Crystal record: CaGa4P4S (R3m)

This crystal was built from CdGa4P4S (R3m; itself a constructed crystal) by replacing Cd by Ca.

The geometry is from r2SCAN (500 eV cutoff) under symmetry constraints. Single-point runs followed with the hybrid HSE06. Values from PBEsol follow a separate relaxation.

Computing times, on virtual CPUs of a shared AMD EPYC server
Method | k-points | One run
r2SCAN | 7×7×7 | 2.1 min on 1 CPU
PBEsol | 7×7×7 | 1.7 min on 1 CPU
r2SCAN+D3(BJ)-ATM | 7×7×7 | 52 s on 1 CPU
RS-DDH | 4×4×4 | 77 s on 2 CPUs
HSE06 | 4×4×4 | 1.7 min on 2 CPUs
One run is the wall time to compute the 10-atom cell from scratch, at fixed geometry with those k-points, plus any analysis of its bands, orbitals and charges, which differs between methods. One run of RS-DDH leaves out the run for its permittivity. Semilocal runs correct the energies, forces and stresses of HSE06 for a coarse k-mesh, and a single run's time leaves them out.

A machine-learned potential finds that this structure, once disturbed, distorts and gains at least 60 meV per atom. The formation energy's elemental references include orthorhombic P and the S8 molecule. The HSE06 k-mesh is coarse, which can put its gap about 0.05 eV off.

The crystal is trigonal (R3m). Its primitive cell in JSON:
{"lattice_angstrom": [[-1.954, 3.3843, 0.0], [1.954, 3.3843, 0.0], [-1.954, -1.1281, -16.6422]], "species": ["P", "P", "P", "P", "S", "Ga", "Ga", "Ga", "Ga", "Ca"], "fractional": [[0.9449, 0.1102, 0.1653], [0.7559, 0.4883, 0.7324], [0.548, 0.9039, 0.3559], [0.152, 0.696, 0.544], [0.3615, 0.277, 0.9155], [0.8038, 0.3925, 0.5887], [0.5959, 0.8082, 0.2124], [0.408, 0.184, 0.776], [0.1999, 0.6002, 0.4003], [0.001, 0.998, 0.997]]}

Property | Method and value
Band gap (eV) | r2SCAN gives 1.31, HSE06 gives 1.75, PBEsol gives 0.92
Formation energy (eV/atom) | r2SCAN gives −0.749, PBEsol gives −0.614
Volume per atom (Å³) | r2SCAN gives 22.01, PBEsol gives 21.78
Harmonic-mean electron mass (m_e) | r2SCAN gives 0.175, HSE06 gives 0.175, PBEsol gives 0.140

In r2SCAN the valence edge is mainly P p; the conduction edge is mainly Ga s and P s.

At 0 K, r2SCAN finds it unstable, with imaginary vibration at the zone centre (down to 30i cm⁻¹).